Relaxed structures from a DFT study of Ru on Al's site at the antiphase boundary on (111) in Al3Sc (Pm-3m); with a shift of 1/2[1-10]

They can include metastable forms, forms that only their symmetry keeps from distorting, and reference structures, such as a clean host or a free molecule. Many lattices were held, and may come from another functional. Learned potentials proposed many of the starting structures, and made any amorphous part.

A periodic cell with the fault and a point defect at one site (89 Al, 1 Ru and 30 Sc atoms), relaxed in r2SCAN:
120
Lattice="8.668 -5.0045 0 0 10.0089 0 -1.3233 -0.764 23.8089" pbc="T T T"
Sc 5.726 -3.37 1.204
Al 1.393 -0.866 1.208
Al 4.28 -0.867 1.208
Al 7.171 -0.868 1.204
Al -0.054 1.636 1.206
Sc 2.835 1.636 1.204
Al 5.726 1.635 1.206
Al 1.391 4.139 1.206
Al 4.282 4.139 1.206
Al 7.172 4.138 1.207
Sc -0.052 6.641 1.203
Al 2.836 6.642 1.209
Al 7.168 -4.202 3.578
Sc 2.84 -1.695 3.572
Al 5.728 -1.705 3.576
Al 1.393 0.804 3.579
Al 4.278 0.805 3.58
Al 7.176 0.804 3.573
Sc -0.051 3.305 3.561
Al 2.836 3.305 3.579
Sc 5.725 3.301 3.568
Al 1.389 5.812 3.577
Al 4.286 5.811 3.579
Al -0.053 8.305 3.579
Al 4.291 -2.522 5.946
Al 7.178 -2.53 5.939
Sc 5.73 -0.032 5.943
Al 1.395 2.477 5.939
Al 7.169 2.466 5.94
Al -0.05 4.978 5.936
Al 5.726 4.977 5.936
Al 1.398 7.483 5.947
Sc -0.053 -0.035 5.953
Al 2.845 -0.033 5.963
Al 4.295 2.478 5.962
Sc 2.84 4.989 5.95
Sc 5.739 -3.362 8.32
Al 1.377 -0.863 8.321
Al 7.168 -0.866 8.294
Al -0.048 1.629 8.316
Sc 2.825 1.657 8.318
Al 7.175 4.13 8.305
Al 1.413 4.163 8.317
Al 4.273 4.165 8.304
Sc -0.062 6.636 8.319
Al 2.845 6.663 8.317
Al 4.338 -0.785 8.42
Al 5.681 1.594 8.38
Sc 2.864 -1.68 10.622
Sc -0.048 3.326 10.574
Sc 5.734 3.321 10.602
Al 5.708 -1.603 10.742
Ru 4.31 0.825 10.726
Al 7.034 0.794 10.667
Al 4.306 5.833 10.741
Al 7.193 -4.18 10.772
Al 1.528 0.845 10.753
Al 2.878 3.26 10.762
Al 1.39 5.826 10.771
Al -0.042 8.312 10.775
Al 2.972 0.035 12.992
Al 5.724 0.028 12.955
Al 4.374 -2.508 13.092
Al 0.07 0.031 13.083
Al 7.263 2.543 13.081
Al 1.452 2.569 13.088
Al -0.015 5.043 13.059
Al 2.911 5.024 13.091
Al 5.811 5.023 13.082
Sc 4.353 2.53 13.236
Sc 7.248 -2.481 13.262
Sc 1.485 7.529 13.28
Al 5.822 -3.311 15.541
Al 1.516 -0.789 15.543
Sc 4.393 -0.797 15.522
Al 7.271 -0.788 15.53
Al 0.064 1.711 15.538
Al 2.927 1.695 15.52
Al 5.841 1.704 15.509
Sc 1.486 4.219 15.531
Al 4.392 4.209 15.529
Sc 7.298 4.212 15.529
Al 0.04 6.703 15.544
Al 2.956 6.704 15.54
Al 7.285 -4.133 17.913
Al 2.942 -1.638 17.905
Al 5.837 -1.635 17.911
Sc 1.508 0.872 17.897
Al 4.391 0.874 17.903
Sc 7.275 0.871 17.894
Al 0.046 3.369 17.903
Al 2.947 3.373 17.909
Al 5.83 3.368 17.901
Al 1.5 5.877 17.914
Sc 4.393 5.871 17.899
Al 0.062 8.377 17.912
Al 4.398 -2.464 20.274
Sc 7.286 -2.466 20.29
Al 0.061 0.036 20.276
Al 2.958 0.036 20.271
Al 5.839 0.036 20.275
Al 1.507 2.545 20.271
Sc 4.398 2.539 20.286
Al 7.286 2.543 20.274
Al 0.065 5.041 20.271
Al 2.95 5.04 20.275
Al 5.848 5.038 20.273
Sc 1.507 7.543 20.291
Al 5.844 -3.299 22.646
Al 1.51 -0.798 22.647
Sc 4.398 -0.797 22.647
Al 7.289 -0.798 22.645
Al 0.064 1.707 22.646
Al 2.955 1.705 22.644
Al 5.843 1.705 22.646
Sc 1.51 4.207 22.648
Al 4.399 4.208 22.646
Sc 7.29 4.207 22.648
Al 0.065 6.709 22.646
Al 2.953 6.709 22.647

A periodic cell with the fault and a point defect at one site (89 Al, 1 Ru and 30 Sc atoms), relaxed in r2SCAN:
120
Lattice="8.668 -5.0045 0 0 10.0089 0 -1.3233 -0.764 23.8089" pbc="T T T"
Sc 5.718 -3.372 1.207
Al 1.386 -0.87 1.209
Al 4.274 -0.868 1.21
Al 7.165 -0.871 1.208
Al -0.06 1.635 1.209
Sc 2.83 1.634 1.204
Al 5.719 1.633 1.207
Al 1.385 4.136 1.21
Al 4.274 4.136 1.207
Al 7.165 4.137 1.211
Sc -0.061 6.638 1.207
Al 2.828 6.64 1.208
Al 7.16 -4.203 3.583
Sc 2.829 -1.702 3.57
Al 5.722 -1.712 3.584
Al 1.385 0.8 3.577
Al 4.271 0.799 3.581
Al 7.164 0.799 3.577
Sc -0.059 3.301 3.57
Al 2.827 3.299 3.581
Sc 5.718 3.301 3.57
Al 1.379 5.811 3.584
Al 4.275 5.805 3.577
Al -0.06 8.302 3.583
Al 4.282 -2.539 5.944
Al 7.171 2.472 5.946
Al -0.057 4.978 5.944
Al 5.726 4.974 5.946
Al 7.179 -2.535 5.954
Sc -0.051 -0.03 5.963
Al 2.832 -0.035 5.953
Sc 5.721 -0.036 5.952
Al 1.386 2.47 5.953
Al 4.281 2.471 5.96
Sc 2.83 4.973 5.952
Al 1.394 7.485 5.954
Sc 5.734 -3.38 8.332
Al 4.294 -0.867 8.312
Al 7.156 -0.867 8.312
Sc 2.831 1.635 8.322
Al 5.711 1.62 8.322
Al 4.258 4.135 8.322
Al 7.179 4.145 8.312
Al 1.396 4.152 8.312
Al 2.828 6.631 8.312
Sc -0.06 6.655 8.332
Al 1.365 -0.821 8.393
Al -0.028 1.593 8.393
Sc 2.868 -1.714 10.594
Sc -0.05 3.341 10.594
Sc 5.75 3.32 10.585
Al 7.191 0.842 10.736
Al 4.325 5.807 10.736
Al 7.313 -4.198 10.774
Al 5.747 -1.695 10.77
Al 4.226 0.797 10.759
Al 2.803 3.261 10.759
Al 1.406 5.824 10.77
Al 0.021 8.432 10.774
Ru 1.454 0.839 11.168
Al 4.372 -2.502 13.072
Al 0.039 0.022 13.121
Al 2.928 -0.029 13.089
Al 5.793 0.009 13.06
Al 1.439 2.55 13.089
Al 7.256 2.535 13.051
Al 0.019 5.037 13.072
Al 2.904 5.012 13.06
Al 5.824 5.016 13.051
Sc 4.33 2.5 13.225
Sc 7.26 -2.485 13.274
Sc 1.478 7.53 13.274
Al 5.817 -3.31 15.545
Sc 4.389 -0.798 15.515
Al 7.276 -0.79 15.543
Al 2.93 1.692 15.546
Al 5.847 1.707 15.521
Sc 1.504 4.2 15.515
Al 4.402 4.21 15.521
Sc 7.297 4.213 15.516
Al 0.042 6.692 15.545
Al 2.954 6.697 15.543
Al 1.508 -0.796 15.551
Al 0.065 1.704 15.551
Al 7.281 -4.138 17.912
Al 2.943 -1.639 17.906
Al 5.835 -1.633 17.909
Sc 1.504 0.868 17.917
Al 4.392 0.868 17.908
Sc 7.28 0.87 17.903
Al 0.052 3.369 17.906
Al 2.948 3.37 17.908
Al 5.831 3.367 17.895
Al 1.503 5.87 17.909
Sc 4.394 5.869 17.903
Al 0.057 8.375 17.912
Al 4.395 -2.464 20.273
Sc 7.284 -2.468 20.288
Al 0.056 0.032 20.282
Al 2.956 0.033 20.276
Al 5.838 0.034 20.276
Al 1.506 2.543 20.276
Sc 4.395 2.537 20.287
Al 7.283 2.54 20.275
Al 0.064 5.038 20.273
Al 2.949 5.038 20.276
Al 5.842 5.037 20.275
Sc 1.505 7.542 20.288
Al 5.839 -3.301 22.647
Al 1.506 -0.802 22.649
Sc 4.396 -0.8 22.647
Al 7.285 -0.801 22.648
Al 0.059 1.705 22.649
Al 2.95 1.703 22.647
Al 5.839 1.702 22.648
Sc 1.505 4.207 22.647
Al 4.394 4.206 22.648
Al 0.061 6.708 22.647
Al 2.949 6.709 22.648
Sc 7.283 4.205 22.651

A periodic cell with the fault and a point defect at one site (89 Al, 1 Ru and 30 Sc atoms), relaxed in r2SCAN:
120
Lattice="8.668 -5.0045 0 0 10.0089 0 -1.3233 -0.764 23.8089" pbc="T T T"
Sc 5.719 -3.377 1.213
Al 1.386 -0.87 1.21
Al 4.279 -0.869 1.214
Al 7.165 -0.873 1.21
Al -0.059 1.628 1.214
Sc 2.832 1.631 1.214
Al 5.72 1.632 1.214
Al 1.383 4.133 1.213
Al 4.276 4.132 1.215
Al 7.165 4.133 1.214
Sc -0.06 6.636 1.208
Al 2.829 6.638 1.211
Al 7.155 -4.214 3.585
Sc 2.831 -1.699 3.565
Al 5.717 -1.706 3.577
Al 1.385 0.797 3.577
Al 4.273 0.808 3.591
Al 7.164 0.799 3.58
Sc -0.064 3.291 3.569
Al 2.832 3.29 3.592
Sc 5.717 3.3 3.577
Al 1.377 5.804 3.575
Al 4.282 5.803 3.59
Al -0.061 8.3 3.579
Al 7.156 -2.554 5.938
Al 4.277 -2.531 5.936
Sc -0.062 -0.047 5.947
Al 2.838 -0.018 5.936
Sc 5.727 -0.03 5.948
Al 1.381 2.464 5.945
Al 7.174 2.458 5.931
Al -0.053 4.96 5.946
Sc 2.812 4.978 5.915
Al 1.397 7.472 5.948
Al 5.668 4.919 6.046
Al 4.297 2.54 6.055
Sc 5.737 -3.34 8.322
Al 1.361 -0.879 8.303
Al 4.296 -0.856 8.304
Al 7.164 -0.854 8.298
Al -0.061 1.622 8.308
Sc 2.812 1.597 8.334
Al 5.677 1.719 8.286
Al 1.537 4.146 8.329
Ru 4.285 4.134 8.303
Al 7.074 4.129 8.274
Al 2.882 6.526 8.312
Sc -0.052 6.628 8.311
Sc 2.841 -1.702 10.567
Sc -0.038 3.33 10.57
Sc 5.722 3.317 10.577
Al 4.252 5.754 10.571
Al 7.154 0.805 10.698
Al 2.886 3.338 10.67
Al 7.184 -4.178 10.785
Al 5.73 -1.716 10.788
Al 1.404 0.817 10.754
Al 4.294 0.799 10.787
Al 1.379 5.841 10.778
Al -0.048 8.32 10.756
Al 2.939 5.04 13.041
Al 4.363 -2.473 13.071
Al 0.038 0.03 13.126
Al 2.925 0.019 13.086
Al 5.823 0.026 13.119
Al 1.489 2.534 13.066
Al 7.249 2.528 13.071
Al 0.025 5.038 13.072
Al 5.798 5.041 13.059
Sc 7.269 -2.476 13.282
Sc 4.368 2.529 13.274
Sc 1.472 7.544 13.283
Sc 4.394 -0.794 15.548
Al 7.289 -0.788 15.549
Al 0.07 1.704 15.547
Al 5.841 1.703 15.549
Sc 1.515 4.21 15.522
Al 4.396 4.217 15.544
Sc 7.278 4.208 15.542
Al 0.044 6.699 15.55
Al 2.959 6.712 15.545
Al 5.825 -3.305 15.551
Al 1.504 -0.787 15.553
Al 2.937 1.698 15.554
Al 7.284 -4.131 17.925
Al 2.94 -1.637 17.918
Al 5.844 -1.631 17.925
Sc 1.504 0.871 17.914
Al 4.395 0.873 17.925
Sc 7.284 0.872 17.91
Al 0.054 3.369 17.915
Al 2.953 3.373 17.919
Al 5.829 3.368 17.919
Al 1.505 5.876 17.92
Sc 4.396 5.876 17.909
Al 0.062 8.378 17.925
Al 4.398 -2.461 20.282
Sc 7.289 -2.466 20.3
Al 0.06 0.034 20.286
Al 2.955 0.033 20.284
Al 5.84 0.035 20.285
Al 1.508 2.543 20.283
Sc 4.396 2.538 20.302
Al 7.288 2.541 20.283
Al 0.067 5.04 20.281
Al 2.95 5.039 20.284
Al 5.846 5.038 20.282
Sc 1.509 7.543 20.299
Al 5.843 -3.302 22.654
Al 1.507 -0.8 22.655
Sc 4.398 -0.8 22.654
Al 7.286 -0.801 22.653
Al 0.061 1.702 22.654
Al 2.952 1.702 22.656
Al 5.84 1.702 22.656
Sc 1.507 4.204 22.653
Al 4.396 4.203 22.656
Sc 7.286 4.204 22.654
Al 0.062 6.706 22.652
Al 2.952 6.708 22.654

A periodic cell with the fault and a point defect at one site (89 Al, 1 Ru and 30 Sc atoms), relaxed in r2SCAN:
120
Lattice="8.668 -5.0045 0 0 10.0089 0 -1.3233 -0.764 23.8089" pbc="T T T"
Sc 5.737 -3.317 1.196
Al 4.267 -0.857 1.198
Al 7.167 -0.839 1.198
Al -0.066 1.647 1.198
Sc 2.797 1.602 1.197
Al 5.652 1.762 1.194
Ru 4.27 4.148 1.2
Al 7.027 4.143 1.195
Al 1.513 4.152 1.203
Al 2.885 6.532 1.199
Sc -0.065 6.648 1.195
Al 1.37 9.134 1.198
Sc 2.816 -1.701 3.542
Sc -0.062 3.326 3.542
Al 2.878 3.355 3.455
Al 4.262 5.748 3.452
Al 7.162 -4.183 3.565
Al 5.704 -1.709 3.572
Al 1.391 0.829 3.57
Al 4.262 0.804 3.566
Al 7.155 0.818 3.552
Sc 5.729 3.305 3.58
Al 1.371 5.821 3.562
Al -0.072 8.32 3.554
Al 4.265 -2.527 5.91
Al 7.176 -2.511 5.927
Sc -0.061 -0.01 5.934
Al 2.826 -0.026 5.923
Sc 5.711 -0.024 5.935
Al 1.385 2.494 5.908
Al 4.267 2.488 5.91
Al 7.16 2.484 5.923
Al -0.062 4.983 5.917
Sc 2.826 4.989 5.923
Al 5.711 4.997 5.904
Al 1.393 7.496 5.924
Sc 5.713 -3.351 8.294
Al 1.377 -0.846 8.294
Al 4.281 -0.844 8.286
Al 7.151 -0.849 8.294
Al 5.713 1.642 8.293
Al -0.064 1.653 8.289
Sc 2.826 1.657 8.293
Al 1.394 4.164 8.284
Al 4.26 4.159 8.289
Al 7.179 4.167 8.289
Sc -0.064 6.66 8.3
Al 2.822 6.652 8.291
Sc 2.846 -1.671 10.57
Sc -0.044 3.335 10.569
Sc 5.736 3.334 10.564
Al 1.391 0.827 10.712
Al 7.169 0.825 10.715
Al 4.279 5.83 10.71
Al 7.183 -4.168 10.767
Al 5.74 -1.674 10.765
Al 4.292 0.836 10.767
Al 2.851 3.333 10.766
Al 1.403 5.841 10.766
Al -0.038 8.338 10.77
Al 4.371 -2.461 13.071
Al 0.049 0.046 13.125
Al 2.928 0.037 13.071
Al 5.829 0.046 13.123
Al 1.481 2.542 13.069
Al 7.26 2.545 13.072
Al 0.039 5.042 13.071
Al 5.817 5.043 13.072
Al 2.941 5.052 13.122
Sc 7.265 -2.462 13.273
Sc 4.375 2.543 13.274
Sc 1.485 7.549 13.272
Al 1.507 -0.776 15.548
Sc 4.395 -0.784 15.538
Al 7.284 -0.778 15.546
Al 0.065 1.714 15.547
Al 5.845 1.716 15.548
Sc 1.503 4.219 15.537
Al 4.395 4.228 15.549
Sc 7.284 4.22 15.539
Al 0.045 6.713 15.549
Al 2.957 6.721 15.547
Al 5.823 -3.297 15.551
Al 2.935 1.709 15.553
Al 7.28 -4.125 17.923
Al 2.941 -1.621 17.917
Al 5.838 -1.621 17.918
Sc 1.506 0.883 17.91
Al 4.393 0.883 17.923
Sc 7.283 0.881 17.906
Al 0.047 3.378 17.915
Al 2.95 3.384 17.924
Al 5.829 3.38 17.919
Al 1.503 5.89 17.92
Sc 4.392 5.886 17.91
Al 0.061 8.39 17.919
Sc 7.276 -2.461 20.293
Al 4.391 -2.445 20.275
Al 0.049 0.045 20.277
Al 5.83 0.047 20.282
Al 2.954 0.056 20.287
Al 1.504 2.544 20.291
Sc 4.389 2.55 20.305
Al 7.279 2.556 20.28
Al 5.834 5.044 20.285
Al 0.058 5.052 20.274
Al 2.953 5.053 20.293
Sc 1.505 7.561 20.292
Al 5.823 -3.304 22.635
Al 1.506 -0.771 22.637
Al 0.048 1.709 22.643
Al 5.839 1.712 22.646
Sc 1.478 4.227 22.611
Al 2.943 6.729 22.644
Sc 4.395 -0.779 22.651
Al 7.282 -0.793 22.653
Sc 7.273 4.207 22.65
Al 0.062 6.717 22.653
Al 2.952 1.789 22.758
Al 4.331 4.173 22.755

A periodic cell with the fault and a point defect at one site (89 Al, 1 Ru and 30 Sc atoms), relaxed in r2SCAN:
120
Lattice="8.668 -5.0045 0 0 10.0089 0 -1.3233 -0.764 23.8089" pbc="T T T"
Al 8.542 -3.48 1.205
Sc 5.69 -3.321 1.2
Al 7.162 -0.863 1.201
Al 4.26 -0.845 1.202
Sc 2.824 1.641 1.2
Al 5.775 1.755 1.197
Al 1.39 4.126 1.202
Al 4.4 4.137 1.197
Ru 7.159 4.146 1.2
Sc -0.039 6.604 1.2
Al 2.825 6.647 1.201
Al 1.248 9.152 1.205
Al 7.165 -4.269 3.456
Sc 2.818 -1.686 3.547
Sc -0.059 3.298 3.547
Al -0.122 8.353 3.456
Al 5.721 -1.719 3.576
Al 1.386 0.809 3.565
Al 4.27 0.809 3.561
Al 7.163 0.796 3.566
Al 2.828 3.306 3.561
Sc 5.696 3.298 3.581
Al 1.365 5.827 3.576
Al 4.263 5.818 3.566
Al 4.263 -2.528 5.927
Al 7.172 -2.536 5.918
Sc -0.064 -0.03 5.927
Al 2.824 -0.033 5.921
Sc 5.718 -0.038 5.937
Al 1.378 2.472 5.921
Al 4.276 2.475 5.929
Al 7.169 2.47 5.908
Al -0.063 4.966 5.928
Sc 2.82 4.981 5.938
Al 5.718 4.983 5.908
Al 1.384 7.489 5.918
Sc 5.72 -3.369 8.298
Al 1.377 -0.862 8.294
Al 4.288 -0.857 8.294
Al 7.159 -0.867 8.293
Al -0.062 1.631 8.294
Sc 2.829 1.638 8.303
Al 5.714 1.625 8.296
Al 1.398 4.149 8.294
Al 4.261 4.143 8.296
Al 7.178 4.149 8.29
Sc -0.061 6.645 8.298
Al 2.825 6.64 8.292
Sc 2.847 -1.689 10.573
Sc -0.041 3.314 10.573
Sc 5.736 3.314 10.569
Al 1.393 0.807 10.714
Al 7.17 0.806 10.717
Al 4.281 5.811 10.717
Al 7.184 -4.187 10.77
Al 5.741 -1.694 10.77
Al 4.293 0.818 10.772
Al 2.852 3.313 10.772
Al 1.401 5.823 10.77
Al -0.037 8.319 10.77
Al 4.371 -2.478 13.075
Al 0.049 0.03 13.123
Al 2.926 0.023 13.074
Al 5.828 0.031 13.127
Al 1.481 2.526 13.074
Al 7.26 2.526 13.074
Al 0.038 5.028 13.075
Al 2.939 5.035 13.127
Al 5.816 5.028 13.074
Sc 7.262 -2.477 13.277
Sc 4.374 2.527 13.282
Sc 1.485 7.53 13.277
Sc 4.391 -0.798 15.541
Sc 1.502 4.206 15.54
Sc 7.28 4.206 15.543
Al 5.823 -3.308 15.556
Al 1.504 -0.792 15.55
Al 7.283 -0.79 15.551
Al 0.064 1.703 15.55
Al 2.931 1.695 15.557
Al 5.844 1.702 15.554
Al 4.393 4.214 15.554
Al 0.044 6.701 15.556
Al 2.955 6.707 15.551
Al 7.281 -4.127 17.924
Al 2.938 -1.636 17.917
Al 5.835 -1.628 17.927
Sc 1.502 0.871 17.91
Al 4.391 0.872 17.928
Sc 7.281 0.872 17.915
Al 0.049 3.369 17.917
Al 2.947 3.373 17.928
Al 5.827 3.368 17.923
Al 1.503 5.874 17.927
Sc 4.391 5.876 17.915
Al 0.062 8.376 17.924
Al 4.395 -2.451 20.278
Sc 7.281 -2.454 20.296
Al 0.06 0.041 20.281
Al 2.955 0.04 20.283
Al 5.833 0.049 20.293
Al 1.507 2.548 20.283
Sc 4.394 2.544 20.309
Al 7.281 2.538 20.294
Al 0.069 5.042 20.278
Al 2.953 5.036 20.294
Al 5.833 5.046 20.294
Sc 1.51 7.542 20.296
Al 5.835 -3.285 22.646
Al 7.275 -0.776 22.641
Al 2.942 1.707 22.649
Sc 7.3 4.224 22.615
Al 0.065 6.709 22.647
Al 2.958 6.701 22.641
Al 1.498 -0.797 22.657
Sc 4.386 -0.782 22.654
Al 0.051 1.708 22.657
Sc 1.508 4.203 22.654
Al 5.827 1.784 22.76
Al 4.451 4.167 22.76
